Relaxed structures from a DFT study of these cases:
- isopropoxodimethylaluminium adsorbed on a full inhibitor layer of acetylacetone (enol) (bound by Hacac → C5H7O2* + ½ H2; 2.5 per nm²) on bare Ru(0001)
- the reaction AlMe2(OiPr) → AlMe(OiPr)* + Me* (AlMe2(OiPr) = isopropoxodimethylaluminium) at a full inhibitor layer of acetylacetone (enol) (bound by Hacac → C5H7O2* + ½ H2; 2.5 per nm²) on bare Ru(0001)
- the reaction [C5H6O2]H* + AlMe2(OiPr) → [C5H6O2]AlMe(OiPr)* + CH4 (AlMe2(OiPr) = isopropoxodimethylaluminium) at a full inhibitor layer of acetylacetone (enol) (bound by Hacac → C5H7O2* + ½ H2; 2.5 per nm²) on bare Ru(0001)
- isopropoxodimethylaluminium adsorbed on a full inhibitor layer of acetylacetone (enol) (bound by Hacac → C5H7O2* + ½ H2; 2.5 per nm²), less one molecule per cell, on bare Ru(0001)
- the reaction AlMe2(OiPr) → AlMe(OiPr)* + Me* (AlMe2(OiPr) = isopropoxodimethylaluminium) at a full inhibitor layer of acetylacetone (enol) (bound by Hacac → C5H7O2* + ½ H2; 2.5 per nm²), less one molecule per cell, on bare Ru(0001)

They can include metastable forms and reference structures, such as a clean host or a free molecule. Learned potentials proposed many of the starting structures, and made any amorphous part.

A slab (C20H28O8Ru100), relaxed in r2SCAN+rVV10 with the first 50 atoms held:
156
Lattice="13.485 0 0 -6.7425 11.6784 0 0 0 27.5" pbc="T T F"
Ru 0 1.557 6
Ru 2.697 1.557 6
Ru 5.394 1.557 6
Ru 8.091 1.557 6
Ru 10.788 1.557 6
Ru -1.349 3.893 6
Ru 1.348 3.893 6
Ru 4.045 3.893 6
Ru 6.742 3.893 6
Ru 9.439 3.893 6
Ru -2.697 6.229 6
Ru 0 6.229 6
Ru 2.697 6.229 6
Ru 5.394 6.229 6
Ru 8.091 6.229 6
Ru -4.046 8.564 6
Ru -1.349 8.564 6
Ru 1.348 8.564 6
Ru 4.045 8.564 6
Ru 6.742 8.564 6
Ru -5.394 10.9 6
Ru -2.697 10.9 6
Ru 0 10.9 6
Ru 2.697 10.9 6
Ru 5.394 10.9 6
Ru 1.348 0.779 8.126
Ru 4.045 0.779 8.126
Ru 6.742 0.779 8.126
Ru 9.439 0.779 8.126
Ru 12.136 0.779 8.126
Ru 0 3.114 8.126
Ru 2.697 3.114 8.126
Ru 5.394 3.114 8.126
Ru 8.091 3.114 8.126
Ru 10.788 3.114 8.126
Ru -1.349 5.45 8.126
Ru 1.348 5.45 8.126
Ru 4.045 5.45 8.126
Ru 6.742 5.45 8.126
Ru 9.439 5.45 8.126
Ru -2.697 7.786 8.126
Ru 0 7.786 8.126
Ru 2.697 7.786 8.126
Ru 5.394 7.786 8.126
Ru 8.091 7.786 8.126
Ru -4.046 10.121 8.126
Ru -1.349 10.121 8.126
Ru 1.348 10.121 8.126
Ru 4.045 10.121 8.126
Ru 6.742 10.121 8.126
Ru 1.35 3.893 10.238
Ru 4.04 3.893 10.246
Ru 6.745 3.888 10.248
Ru 9.442 3.894 10.25
Ru 2.709 6.225 10.245
Ru 5.392 6.227 10.234
Ru -1.349 8.569 10.247
Ru 1.352 8.575 10.25
Ru -2.708 10.904 10.22
Ru 0.012 10.918 10.247
Ru 2.71 10.908 10.233
Ru -0.007 1.559 10.256
Ru 2.686 1.554 10.255
Ru 5.389 1.561 10.253
Ru 8.101 1.551 10.265
Ru 10.781 1.558 10.257
Ru -1.35 3.899 10.258
Ru -2.697 6.227 10.264
Ru 0.004 6.222 10.253
Ru 8.096 6.224 10.256
Ru -4.056 8.555 10.252
Ru 4.048 8.556 10.279
Ru 6.741 8.572 10.277
Ru -5.408 10.898 10.251
Ru 5.388 10.904 10.255
Ru 1.319 0.787 12.341
Ru 4.013 0.767 12.337
Ru 6.705 0.787 12.308
Ru 12.149 0.761 12.293
Ru -0.01 3.116 12.278
Ru 2.705 3.108 12.27
Ru 5.373 3.098 12.264
Ru 8.086 3.118 12.319
Ru 10.83 3.132 12.29
Ru -1.345 5.431 12.287
Ru 6.732 5.422 12.264
Ru 1.296 5.46 12.35
Ru -2.669 7.808 12.304
Ru -0.016 7.791 12.256
Ru 2.679 7.81 12.306
Ru 5.404 7.789 12.334
Ru 8.097 7.754 12.322
Ru -4.053 10.134 12.291
Ru -1.358 10.133 12.252
Ru 1.313 10.104 12.323
Ru 4.088 10.133 12.294
Ru 6.703 10.133 12.298
Ru 4.085 5.375 12.435
Ru 9.446 5.495 12.363
Ru 9.497 0.819 12.468
C -3.142 11.179 14.137
H -3.882 10.304 14.199
C 8.888 6.506 14.254
H 8.258 7.463 14.253
O 6.807 0.657 14.424
O 1.672 0.855 14.443
C 4.815 5.797 14.44
C 2.332 6.272 14.437
O 2.597 7.576 14.396
C 9.405 1.813 14.458
O 8.281 2.683 14.509
H 6.8 4.876 14.523
C 3.457 5.365 14.513
C 0.997 5.792 14.514
O 5.105 7.185 14.537
O -2.668 7.869 14.455
C 0.913 10.099 14.479
C 1.111 11.51 14.463
C 9.177 0.41 14.579
H 7.496 2.041 14.588
H 4.195 7.607 14.621
H -2.216 10.891 14.642
C 2.946 0.658 14.701
H 10.888 3.392 14.668
H 8.334 5.78 14.839
H 0.262 6.545 14.776
H -0.091 9.789 14.767
H 3.26 4.366 14.881
C -3.328 6.824 14.862
H 1.696 9.484 14.909
H 0.845 4.82 14.972
H 3.218 11.467 15
H 11.444 1.768 15.127
C 10.586 2.441 15.136
C 5.862 4.943 15.09
H 5.493 3.917 15.176
H 1.338 2.081 15.425
H -1.521 7.961 15.57
C 3.587 1.486 15.684
H 4.628 1.296 15.908
C -2.8 6.054 15.942
H 6.102 5.335 16.086
O 1.617 2.716 16.151
H 10.313 2.673 16.174
H 10.162 5.159 16.246
C 2.905 2.438 16.385
O -1.049 7.579 16.368
C -1.692 6.448 16.641
H 3.385 4.317 17.261
C 3.495 3.251 17.48
H -0.073 5.397 17.497
H 4.549 3.02 17.621
C -1.097 5.677 17.76
H -1.668 4.776 17.971
H 2.957 3.06 18.411
H -1.042 6.296 18.657

A slab (AlC25H41O9Ru100), relaxed in r2SCAN+rVV10 with the first 50 atoms held:
176
Lattice="13.485 0 0 -6.7425 11.6784 0 0 0 27.5" pbc="T T F"
Ru 0 1.557 6
Ru 2.697 1.557 6
Ru 5.394 1.557 6
Ru 8.091 1.557 6
Ru 10.788 1.557 6
Ru -1.349 3.893 6
Ru 1.348 3.893 6
Ru 4.045 3.893 6
Ru 6.742 3.893 6
Ru 9.439 3.893 6
Ru -2.697 6.229 6
Ru 0 6.229 6
Ru 2.697 6.229 6
Ru 5.394 6.229 6
Ru 8.091 6.229 6
Ru -4.046 8.564 6
Ru -1.349 8.564 6
Ru 1.348 8.564 6
Ru 4.045 8.564 6
Ru 6.742 8.564 6
Ru -5.394 10.9 6
Ru -2.697 10.9 6
Ru 0 10.9 6
Ru 2.697 10.9 6
Ru 5.394 10.9 6
Ru 1.348 0.779 8.126
Ru 4.045 0.779 8.126
Ru 6.742 0.779 8.126
Ru 9.439 0.779 8.126
Ru 12.136 0.779 8.126
Ru 0 3.114 8.126
Ru 2.697 3.114 8.126
Ru 5.394 3.114 8.126
Ru 8.091 3.114 8.126
Ru 10.788 3.114 8.126
Ru -1.349 5.45 8.126
Ru 1.348 5.45 8.126
Ru 4.045 5.45 8.126
Ru 6.742 5.45 8.126
Ru 9.439 5.45 8.126
Ru -2.697 7.786 8.126
Ru 0 7.786 8.126
Ru 2.697 7.786 8.126
Ru 5.394 7.786 8.126
Ru 8.091 7.786 8.126
Ru -4.046 10.121 8.126
Ru -1.349 10.121 8.126
Ru 1.348 10.121 8.126
Ru 4.045 10.121 8.126
Ru 6.742 10.121 8.126
Ru 2.68 1.55 10.238
Ru 5.398 1.559 10.233
Ru 4.032 3.897 10.241
Ru 2.709 6.226 10.242
Ru 5.397 6.236 10.238
Ru -1.348 8.563 10.249
Ru -2.698 10.884 10.237
Ru 0.014 10.907 10.236
Ru 2.716 10.902 10.23
Ru 10.787 1.549 10.254
Ru -0.001 1.551 10.251
Ru 8.102 1.554 10.256
Ru -1.342 3.895 10.252
Ru 1.36 3.897 10.251
Ru 6.75 3.897 10.252
Ru 9.443 3.898 10.258
Ru -2.705 6.225 10.253
Ru 0.011 6.218 10.259
Ru 8.095 6.24 10.264
Ru -4.052 8.554 10.253
Ru 1.353 8.571 10.252
Ru 4.044 8.557 10.284
Ru 6.736 8.562 10.289
Ru -5.403 10.902 10.266
Ru 5.382 10.899 10.26
Ru 5.407 3.115 12.241
Ru 1.309 0.792 12.33
Ru 4.04 0.785 12.266
Ru 6.7 0.785 12.275
Ru 12.136 0.773 12.282
Ru 2.735 3.04 12.322
Ru -0.007 3.102 12.272
Ru 8.087 3.118 12.311
Ru 10.844 3.105 12.281
Ru -1.326 5.437 12.274
Ru 6.747 5.43 12.276
Ru -2.652 7.778 12.298
Ru -0.009 7.784 12.255
Ru 2.664 7.815 12.319
Ru -4.02 10.121 12.288
Ru -1.343 10.128 12.257
Ru 1.304 10.105 12.317
Ru 4.053 10.13 12.301
Ru 6.689 10.138 12.33
Ru 9.477 0.808 12.446
Ru 4.096 5.389 12.406
Ru 9.477 5.43 12.353
Ru 1.308 5.451 12.383
Ru 5.353 7.775 12.355
Ru 8.074 7.798 12.388
H 4.013 0.772 14.123
C 3.619 1.868 14.169
H 6.598 10.615 14.29
O 6.721 0.7 14.378
C 9.344 1.765 14.443
C 4.807 5.852 14.399
C 2.244 6.108 14.4
O -2.783 7.749 14.42
C 8.223 9.082 14.427
C 0.728 10.115 14.433
C 0.995 11.517 14.425
O 1.421 1.024 14.461
O 8.249 2.666 14.491
H 10.969 3.224 14.515
H 6.879 5.165 14.529
C 3.47 5.328 14.46
C 9.74 5.575 14.524
C -3.886 6.995 14.462
O 5.055 7.236 14.526
O 2.393 7.475 14.476
H -3.349 9.102 14.534
O -4.088 9.829 14.452
C 9.08 0.369 14.552
H 7.446 2.044 14.565
C 0.956 5.546 14.562
C 8.321 7.668 14.551
H 4.392 2.415 14.71
H -0.308 9.863 14.683
C 2.376 1.795 14.894
H 3.353 4.329 14.853
H 0.891 4.535 14.95
H -2.757 5.272 14.863
H 0.171 6.225 14.885
H 1.458 9.481 14.919
H 5.683 3.983 15.043
C 5.907 5.05 15.04
H 8.933 5.012 14.984
H 7.475 7.148 14.978
C 7.054 9.83 14.959
H 3.094 11.38 14.954
H 11.353 1.614 15.124
C 10.563 2.357 15.067
H 6.254 9.165 15.262
H 0.251 1.395 15.495
Al 3.757 7.88 15.63
H 7.394 10.438 15.804
O 3.861 9.574 15.96
C 2.192 2.504 16.121
H 10.33 2.725 16.075
H 6.054 5.389 16.075
O -0.065 1.868 16.324
H 3.028 3.041 16.547
H 5.365 0.919 16.637
C 0.994 2.528 16.779
H 10.976 0.42 16.898
H 5.764 2.596 17.074
H 3.467 5.734 17.095
H 1.899 11.088 17.085
H 5.652 11.089 17.187
C 3.631 6.8 17.273
C 3.771 10.031 17.314
C 5.733 1.566 17.43
C 4.623 11.272 17.493
H 1.712 9.394 17.554
H 6.74 1.257 17.707
C 2.321 10.289 17.699
H -0.063 4.009 17.852
H 4.539 6.882 17.881
H 2.809 7.142 17.911
C 0.742 3.29 18.026
H 4.165 9.253 17.983
H 5.08 1.503 18.298
H 1.632 3.822 18.354
H 4.628 11.586 18.54
H 2.249 10.586 18.748
H 0.404 2.615 18.816

A slab (AlC24H37O9Ru100), relaxed in r2SCAN+rVV10 with the first 50 atoms held:
171
Lattice="13.485 0 0 -6.7425 11.6784 0 0 0 27.5" pbc="T T F"
Ru 0 1.557 6
Ru 2.697 1.557 6
Ru 5.394 1.557 6
Ru 8.091 1.557 6
Ru 10.788 1.557 6
Ru -1.349 3.893 6
Ru 1.348 3.893 6
Ru 4.045 3.893 6
Ru 6.742 3.893 6
Ru 9.439 3.893 6
Ru -2.697 6.229 6
Ru 0 6.229 6
Ru 2.697 6.229 6
Ru 5.394 6.229 6
Ru 8.091 6.229 6
Ru -4.046 8.564 6
Ru -1.349 8.564 6
Ru 1.348 8.564 6
Ru 4.045 8.564 6
Ru 6.742 8.564 6
Ru -5.394 10.9 6
Ru -2.697 10.9 6
Ru 0 10.9 6
Ru 2.697 10.9 6
Ru 5.394 10.9 6
Ru 1.348 0.779 8.126
Ru 4.045 0.779 8.126
Ru 6.742 0.779 8.126
Ru 9.439 0.779 8.126
Ru 12.136 0.779 8.126
Ru 0 3.114 8.126
Ru 2.697 3.114 8.126
Ru 5.394 3.114 8.126
Ru 8.091 3.114 8.126
Ru 10.788 3.114 8.126
Ru -1.349 5.45 8.126
Ru 1.348 5.45 8.126
Ru 4.045 5.45 8.126
Ru 6.742 5.45 8.126
Ru 9.439 5.45 8.126
Ru -2.697 7.786 8.126
Ru 0 7.786 8.126
Ru 2.697 7.786 8.126
Ru 5.394 7.786 8.126
Ru 8.091 7.786 8.126
Ru -4.046 10.121 8.126
Ru -1.349 10.121 8.126
Ru 1.348 10.121 8.126
Ru 4.045 10.121 8.126
Ru 6.742 10.121 8.126
Ru 2.679 1.554 10.238
Ru 5.395 1.561 10.231
Ru 1.357 3.898 10.249
Ru 4.029 3.898 10.244
Ru -2.706 6.225 10.249
Ru 2.708 6.227 10.245
Ru 5.397 6.236 10.239
Ru -1.347 8.564 10.247
Ru -2.7 10.888 10.241
Ru 0.016 10.909 10.235
Ru 2.718 10.904 10.231
Ru 10.785 1.55 10.254
Ru -0.002 1.554 10.252
Ru 8.103 1.553 10.258
Ru -1.343 3.892 10.253
Ru 6.751 3.899 10.252
Ru 9.443 3.898 10.254
Ru 0.013 6.218 10.259
Ru 8.094 6.241 10.263
Ru -4.051 8.554 10.255
Ru 1.354 8.574 10.254
Ru 4.045 8.559 10.283
Ru 6.739 8.561 10.285
Ru -5.402 10.899 10.262
Ru 5.381 10.9 10.257
Ru 5.405 3.12 12.238
Ru 1.305 0.78 12.324
Ru 4.032 0.792 12.267
Ru 6.689 0.794 12.272
Ru 12.131 0.773 12.287
Ru 2.73 3.04 12.33
Ru -0.011 3.101 12.275
Ru 8.09 3.12 12.308
Ru 10.843 3.101 12.279
Ru -1.325 5.431 12.272
Ru 6.749 5.433 12.278
Ru 9.485 5.424 12.35
Ru -2.645 7.772 12.289
Ru -0.005 7.782 12.253
Ru 2.67 7.823 12.32
Ru -4.016 10.117 12.289
Ru -1.338 10.131 12.26
Ru 1.299 10.11 12.316
Ru 4.06 10.136 12.301
Ru 6.685 10.137 12.311
Ru 4.092 5.391 12.408
Ru 1.312 5.457 12.379
Ru 5.363 7.779 12.353
Ru 8.084 7.813 12.41
Ru 9.471 0.815 12.467
H 3.98 0.824 14.137
C 3.559 1.905 14.179
O 6.645 0.732 14.38
O 1.413 0.945 14.448
C 4.836 5.848 14.398
C 2.286 6.159 14.424
O -2.712 7.705 14.406
C -5.195 9.024 14.437
C 0.616 10.132 14.404
H 6.729 10.58 14.375
C 0.902 11.536 14.422
C 9.296 1.761 14.465
O 8.217 2.686 14.485
H 6.899 5.123 14.507
C 3.492 5.355 14.477
C 9.813 5.528 14.517
C -3.809 6.946 14.46
O 5.108 7.227 14.5
O 2.451 7.522 14.482
H -3.287 9.09 14.531
O -4.033 9.795 14.454
C 8.989 0.373 14.552
H 7.403 2.084 14.557
C 0.988 5.618 14.563
C 8.397 7.613 14.562
H -0.434 9.902 14.627
H 4.309 2.471 14.732
H 10.982 3.131 14.657
H -2.678 5.214 14.832
C 2.305 1.788 14.883
H 3.358 4.362 14.878
H 0.211 6.31 14.88
H 1.306 9.465 14.911
H 0.907 4.61 14.956
C 5.93 5.037 15.033
H 9.01 4.965 14.984
H 7.56 7.087 15
C 7.124 9.746 15.003
H 2.985 11.396 14.977
H 5.685 3.974 15.062
C 10.496 2.293 15.177
H 6.321 9.049 15.199
H 11.24 1.51 15.288
H 4.53 10.487 15.442
H 0.245 1.156 15.499
Al 3.845 7.952 15.592
H 7.427 10.249 15.929
C 2.035 2.512 16.083
H 6.09 5.397 16.057
H 10.203 2.656 16.171
C 4.14 9.787 16.184
O -0.116 1.583 16.336
H 2.792 3.168 16.491
H 3.24 10.217 16.634
C 0.845 2.399 16.75
O 3.671 6.882 16.938
H 4.886 9.742 16.987
H -0.355 3.817 17.758
C 0.501 3.17 17.969
H 6.014 7.624 17.962
H 1.335 3.784 18.3
C 3.931 7.133 18.298
H 5.718 5.931 18.394
C 5.415 6.963 18.596
H 3.646 8.167 18.554
H 0.199 2.491 18.77
H 3.369 5.154 18.917
H 2.03 6.316 18.902
C 3.087 6.188 19.139
H 5.644 7.191 19.639
H 3.232 6.364 20.207

A slab (AlC20H34O7Ru100), relaxed in r2SCAN+rVV10 with the first 50 atoms held:
162
Lattice="13.485 0 0 -6.7425 11.6784 0 0 0 27.5" pbc="T T F"
Ru 0 1.557 6
Ru 2.697 1.557 6
Ru 5.394 1.557 6
Ru 8.091 1.557 6
Ru 10.788 1.557 6
Ru -1.349 3.893 6
Ru 1.348 3.893 6
Ru 4.045 3.893 6
Ru 6.742 3.893 6
Ru 9.439 3.893 6
Ru -2.697 6.229 6
Ru 0 6.229 6
Ru 2.697 6.229 6
Ru 5.394 6.229 6
Ru 8.091 6.229 6
Ru -4.046 8.564 6
Ru -1.349 8.564 6
Ru 1.348 8.564 6
Ru 4.045 8.564 6
Ru 6.742 8.564 6
Ru -5.394 10.9 6
Ru -2.697 10.9 6
Ru 0 10.9 6
Ru 2.697 10.9 6
Ru 5.394 10.9 6
Ru 1.348 0.779 8.126
Ru 4.045 0.779 8.126
Ru 6.742 0.779 8.126
Ru 9.439 0.779 8.126
Ru 12.136 0.779 8.126
Ru 0 3.114 8.126
Ru 2.697 3.114 8.126
Ru 5.394 3.114 8.126
Ru 8.091 3.114 8.126
Ru 10.788 3.114 8.126
Ru -1.349 5.45 8.126
Ru 1.348 5.45 8.126
Ru 4.045 5.45 8.126
Ru 6.742 5.45 8.126
Ru 9.439 5.45 8.126
Ru -2.697 7.786 8.126
Ru 0 7.786 8.126
Ru 2.697 7.786 8.126
Ru 5.394 7.786 8.126
Ru 8.091 7.786 8.126
Ru -4.046 10.121 8.126
Ru -1.349 10.121 8.126
Ru 1.348 10.121 8.126
Ru 4.045 10.121 8.126
Ru 6.742 10.121 8.126
Ru 2.686 1.556 10.244
Ru -1.345 3.896 10.245
Ru 1.358 3.899 10.248
Ru 4.047 3.89 10.231
Ru 2.709 6.221 10.246
Ru 5.397 6.226 10.238
Ru -1.352 8.57 10.248
Ru 1.354 8.572 10.249
Ru -5.4 10.901 10.242
Ru 0.011 10.912 10.248
Ru 2.712 10.906 10.229
Ru 8.098 1.548 10.266
Ru 0.003 1.552 10.253
Ru 5.397 1.559 10.254
Ru 10.785 1.554 10.251
Ru 6.748 3.893 10.256
Ru 9.439 3.897 10.256
Ru -2.708 6.229 10.251
Ru 0.009 6.221 10.26
Ru 8.093 6.242 10.262
Ru -4.053 8.559 10.259
Ru 4.044 8.557 10.276
Ru 6.742 8.565 10.279
Ru -2.702 10.904 10.259
Ru 5.382 10.902 10.258
Ru 1.307 0.807 12.283
Ru 4.014 0.81 12.305
Ru 6.696 0.767 12.307
Ru 12.169 0.771 12.289
Ru 0.014 3.083 12.283
Ru 2.676 3.094 12.266
Ru 5.412 3.111 12.255
Ru 8.085 3.108 12.321
Ru 10.84 3.109 12.276
Ru -1.33 5.436 12.272
Ru 6.75 5.427 12.278
Ru -2.656 7.779 12.297
Ru -0.012 7.797 12.256
Ru 2.676 7.793 12.306
Ru 5.377 7.769 12.331
Ru -4.038 10.136 12.298
Ru -1.348 10.114 12.26
Ru 1.327 10.101 12.33
Ru 4.076 10.128 12.29
Ru 6.696 10.153 12.304
Ru 4.098 5.362 12.444
Ru 9.478 5.422 12.351
Ru 1.304 5.451 12.364
Ru 8.068 7.83 12.429
Ru 9.502 0.814 12.466
H 3.811 0.314 14.209
H 4.365 2.09 14.377
C 4.831 5.793 14.438
O 2.583 7.5 14.399
O -2.743 7.719 14.391
O 6.793 0.484 14.491
C 9.426 1.729 14.452
O 8.32 2.631 14.532
C 3.488 5.308 14.529
C 9.798 5.539 14.512
C 1.006 5.702 14.549
C 2.337 6.187 14.451
C -3.831 6.961 14.456
O 5.053 7.196 14.529
C 8.212 9.017 14.467
O -4.135 9.835 14.465
C 1.019 9.96 14.5
C 1.165 11.361 14.46
C 9.195 0.325 14.561
H 11.037 3.194 14.601
H 6.9 5.089 14.56
H 4.104 7.565 14.596
C 8.367 7.611 14.58
H -3.345 9.227 14.619
H 6.789 10.655 14.621
H 7.53 2.056 14.66
H -2.689 5.241 14.83
H 0.258 6.437 14.836
H 0.04 9.591 14.792
C 4.018 1.185 14.9
H 3.327 4.314 14.934
H 1.856 9.384 14.873
H 0.866 4.715 14.978
H 9.005 4.974 14.995
H 7.551 7.061 15.029
H 3.254 11.391 14.962
C 10.629 2.318 15.126
H 5.68 3.959 15.14
C 5.936 5.019 15.093
C 7.068 9.717 15.131
H 11.429 1.58 15.181
H 6.199 9.069 15.201
H 3.053 1.401 15.362
Al 5.505 0.334 15.887
H 10.354 2.65 16.135
H 6.1 5.394 16.111
H 7.396 10.008 16.137
O -1.615 10.329 16.085
H -1.165 7.731 16.298
H -3.494 8.56 16.901
H 0.261 8.58 16.928
C -0.781 8.325 17.132
H 6.658 2.276 17.15
C -1.63 9.58 17.286
C 6.388 1.241 17.389
H 7.317 0.734 17.676
C -3.066 9.228 17.653
H -3.679 10.131 17.701
H -0.815 7.719 18.04
H -1.207 10.186 18.104
H 5.765 1.282 18.287
H -3.111 8.724 18.621

A slab (AlC20H34O7Ru100), relaxed in r2SCAN+rVV10 with the first 50 atoms held:
162
Lattice="13.485 0 0 -6.7425 11.6784 0 0 0 27.5" pbc="T T F"
Ru 0 1.557 6
Ru 2.697 1.557 6
Ru 5.394 1.557 6
Ru 8.091 1.557 6
Ru 10.788 1.557 6
Ru -1.349 3.893 6
Ru 1.348 3.893 6
Ru 4.045 3.893 6
Ru 6.742 3.893 6
Ru 9.439 3.893 6
Ru -2.697 6.229 6
Ru 0 6.229 6
Ru 2.697 6.229 6
Ru 5.394 6.229 6
Ru 8.091 6.229 6
Ru -4.046 8.564 6
Ru -1.349 8.564 6
Ru 1.348 8.564 6
Ru 4.045 8.564 6
Ru 6.742 8.564 6
Ru -5.394 10.9 6
Ru -2.697 10.9 6
Ru 0 10.9 6
Ru 2.697 10.9 6
Ru 5.394 10.9 6
Ru 1.348 0.779 8.126
Ru 4.045 0.779 8.126
Ru 6.742 0.779 8.126
Ru 9.439 0.779 8.126
Ru 12.136 0.779 8.126
Ru 0 3.114 8.126
Ru 2.697 3.114 8.126
Ru 5.394 3.114 8.126
Ru 8.091 3.114 8.126
Ru 10.788 3.114 8.126
Ru -1.349 5.45 8.126
Ru 1.348 5.45 8.126
Ru 4.045 5.45 8.126
Ru 6.742 5.45 8.126
Ru 9.439 5.45 8.126
Ru -2.697 7.786 8.126
Ru 0 7.786 8.126
Ru 2.697 7.786 8.126
Ru 5.394 7.786 8.126
Ru 8.091 7.786 8.126
Ru -4.046 10.121 8.126
Ru -1.349 10.121 8.126
Ru 1.348 10.121 8.126
Ru 4.045 10.121 8.126
Ru 6.742 10.121 8.126
Ru 2.685 1.556 10.244
Ru -1.346 3.897 10.244
Ru 1.358 3.899 10.247
Ru 4.047 3.891 10.231
Ru 2.709 6.221 10.246
Ru 5.397 6.226 10.237
Ru -1.351 8.57 10.248
Ru 1.353 8.572 10.249
Ru -5.399 10.901 10.243
Ru 0.011 10.911 10.248
Ru 2.713 10.906 10.229
Ru 8.098 1.548 10.266
Ru 0.003 1.551 10.253
Ru 5.398 1.559 10.253
Ru 10.785 1.555 10.251
Ru 6.747 3.893 10.255
Ru 9.439 3.897 10.257
Ru -2.708 6.229 10.251
Ru 0.009 6.221 10.259
Ru 8.093 6.241 10.263
Ru -4.053 8.559 10.259
Ru 4.044 8.557 10.275
Ru 6.742 8.565 10.28
Ru -2.702 10.904 10.258
Ru 5.382 10.902 10.258
Ru 1.308 0.809 12.282
Ru 4.014 0.81 12.305
Ru 6.697 0.767 12.307
Ru 12.169 0.772 12.289
Ru 0.014 3.084 12.282
Ru 2.676 3.094 12.266
Ru 5.412 3.111 12.255
Ru 8.084 3.109 12.321
Ru 10.841 3.109 12.276
Ru -1.33 5.436 12.272
Ru 6.75 5.427 12.277
Ru -2.656 7.78 12.297
Ru -0.012 7.798 12.256
Ru 2.676 7.794 12.306
Ru 5.376 7.769 12.331
Ru -4.038 10.136 12.297
Ru -1.348 10.113 12.26
Ru 1.327 10.101 12.331
Ru 4.076 10.128 12.29
Ru 6.696 10.154 12.308
Ru 4.098 5.362 12.445
Ru 9.477 5.424 12.351
Ru 1.304 5.451 12.364
Ru 8.069 7.826 12.424
Ru 9.502 0.814 12.464
H 3.835 0.311 14.202
H 4.386 2.089 14.383
C 4.829 5.796 14.439
O 2.58 7.501 14.398
O -2.749 7.722 14.392
O 6.795 0.484 14.491
C 9.425 1.733 14.451
O 8.317 2.632 14.532
C 3.487 5.31 14.53
C 9.789 5.543 14.514
C 1.004 5.703 14.548
C 2.335 6.188 14.451
C -3.839 6.966 14.455
O 5.051 7.2 14.529
C 8.211 9.025 14.463
O -4.134 9.838 14.465
C 1.026 9.961 14.5
C 1.168 11.362 14.46
C 9.196 0.329 14.561
H 11.032 3.203 14.6
H 6.899 5.096 14.562
H 4.103 7.568 14.595
C 8.36 7.618 14.578
H -3.347 9.223 14.617
H 6.765 10.652 14.573
H 7.528 2.055 14.658
H -2.699 5.245 14.835
H 0.256 6.438 14.834
H 0.048 9.589 14.793
C 4.027 1.184 14.896
H 3.327 4.315 14.936
H 1.864 9.388 14.873
H 0.863 4.716 14.977
H 8.995 4.98 14.995
H 7.541 7.072 15.023
H 3.257 11.397 14.963
C 10.626 2.325 15.125
H 5.682 3.964 15.143
C 5.936 5.025 15.094
C 7.06 9.731 15.108
H 11.429 1.59 15.18
H 6.201 9.074 15.201
H 3.056 1.399 15.347
Al 5.51 0.328 15.889
H 10.351 2.658 16.134
H 6.099 5.401 16.113
H 7.387 10.062 16.102
O -1.613 10.324 16.085
H -1.186 7.722 16.29
H -3.502 8.576 16.915
H 0.255 8.555 16.906
C -0.787 8.31 17.12
H 6.668 2.262 17.156
C -1.623 9.572 17.284
C 6.395 1.227 17.393
H 7.323 0.718 17.679
C -3.058 9.235 17.667
H -3.66 10.144 17.728
H -0.817 7.703 18.027
H -1.185 10.174 18.099
H 5.772 1.269 18.291
H -3.097 8.725 18.632
